Relaxed structures: Ta(110) on LaAlO3(11−20) (rhombohedral perovskite structure)

The metal film is strained to fit the substrate, and the learned potential PET-MAD placed it. DFT then relaxed the substrate's upper half and the film's two nearest planes, with the rest of the film rigid.

The substrate's slab alone (16 Al, 16 La and 48 O atoms), relaxed in r2SCAN+rVV10:
80
Lattice="-0.0136 5.3435 0 -15.1275 0 0 0 0 30.0311" pbc="T T F"
O -11.37 1.671 5.5
O -3.806 1.671 5.5
O -15.117 3.668 5.5
O -7.553 3.668 5.5
La -9.462 2.67 6.418
La -1.898 2.67 6.418
O -9.469 5.341 6.412
O -1.905 5.341 6.412
La -13.243 2.669 6.457
La -5.68 2.669 6.457
O -13.251 5.342 6.539
O -5.687 5.342 6.539
Al -11.328 0.216 6.594
Al -3.764 0.216 6.594
Al -7.596 5.124 6.594
Al -0.032 5.124 6.594
O -7.62 1.429 7.616
O -0.057 1.429 7.616
O -11.304 3.911 7.615
O -3.74 3.911 7.615
O -11.282 1.197 8.091
O -3.719 1.197 8.091
O -7.641 4.144 8.091
O -0.078 4.144 8.091
O -13.244 2.671 9.063
O -5.68 2.671 9.063
Al -15.122 2.665 9.187
Al -11.365 2.677 9.187
Al -7.558 2.665 9.187
Al -3.802 2.677 9.187
La -13.25 5.342 9.209
La -9.468 5.342 9.22
La -5.687 5.342 9.209
La -1.904 5.342 9.22
O -9.462 2.671 9.293
O -1.898 2.671 9.293
O -15.025 1.261 10.464
O -7.461 1.261 10.464
O -11.462 4.082 10.464
O -3.898 4.082 10.464
O -11.455 1.411 10.614
O -3.891 1.411 10.614
O -15.032 3.933 10.614
O -7.468 3.933 10.614
O -9.469 5.343 11.786
O -1.905 5.343 11.786
Al -11.359 0.005 11.891
Al -3.795 0.005 11.891
La -13.243 2.671 11.869
La -9.462 2.671 11.858
La -5.68 2.671 11.869
La -1.899 2.671 11.858
Al -15.129 5.337 11.891
Al -7.565 5.337 11.891
O -13.237 0 12.015
O -5.673 0 12.015
O -7.634 1.473 12.986
O -0.071 1.473 12.986
O -11.29 3.869 12.986
O -3.726 3.869 12.986
O -11.297 1.239 13.462
O -3.733 1.239 13.462
O -7.626 4.102 13.463
O -0.062 4.102 13.463
Al -7.589 2.452 14.483
Al -0.025 2.452 14.483
O -13.244 2.67 14.538
O -5.68 2.67 14.538
Al -11.335 2.888 14.483
Al -3.771 2.888 14.483
La -13.251 5.342 14.621
La -5.687 5.342 14.621
O -9.462 2.671 14.664
O -1.898 2.671 14.664
La -9.469 5.341 14.659
La -1.905 5.341 14.659
O -15.111 0.997 15.577
O -7.547 0.997 15.577
O -11.377 4.343 15.577
O -3.814 4.343 15.577

The strained film alone (44 Ta atoms), relaxed in r2SCAN+rVV10:
44
Lattice="-0.0136 5.3435 0 -15.1275 0 0 0 0 30.0311" pbc="T T F"
Ta -9.445 0.155 17.685
Ta -6.696 0.641 17.685
Ta -3.947 1.127 17.685
Ta -1.198 1.612 17.685
Ta -13.576 2.098 17.685
Ta -10.827 2.584 17.685
Ta -8.078 3.07 17.685
Ta -5.328 3.555 17.685
Ta -2.579 4.041 17.685
Ta -14.957 4.527 17.685
Ta -12.208 5.013 17.685
Ta -1.881 0.154 19.997
Ta -14.26 0.64 19.997
Ta -11.51 1.125 19.997
Ta -8.761 1.611 19.997
Ta -6.012 2.097 19.997
Ta -3.263 2.583 19.997
Ta -0.514 3.069 19.997
Ta -12.892 3.554 19.997
Ta -10.143 4.04 19.997
Ta -7.393 4.526 19.997
Ta -4.644 5.012 19.997
Ta -9.444 0.151 22.343
Ta -6.695 0.637 22.343
Ta -3.946 1.123 22.343
Ta -1.197 1.609 22.343
Ta -13.575 2.095 22.343
Ta -10.826 2.58 22.343
Ta -8.076 3.066 22.343
Ta -5.327 3.552 22.343
Ta -2.578 4.038 22.343
Ta -14.956 4.523 22.343
Ta -12.207 5.009 22.343
Ta -1.881 0.151 24.673
Ta -14.259 0.637 24.673
Ta -11.509 1.123 24.673
Ta -8.76 1.609 24.673
Ta -6.011 2.094 24.673
Ta -3.262 2.58 24.673
Ta -0.513 3.066 24.673
Ta -12.891 3.552 24.673
Ta -10.142 4.037 24.673
Ta -7.393 4.523 24.673
Ta -4.643 5.009 24.673
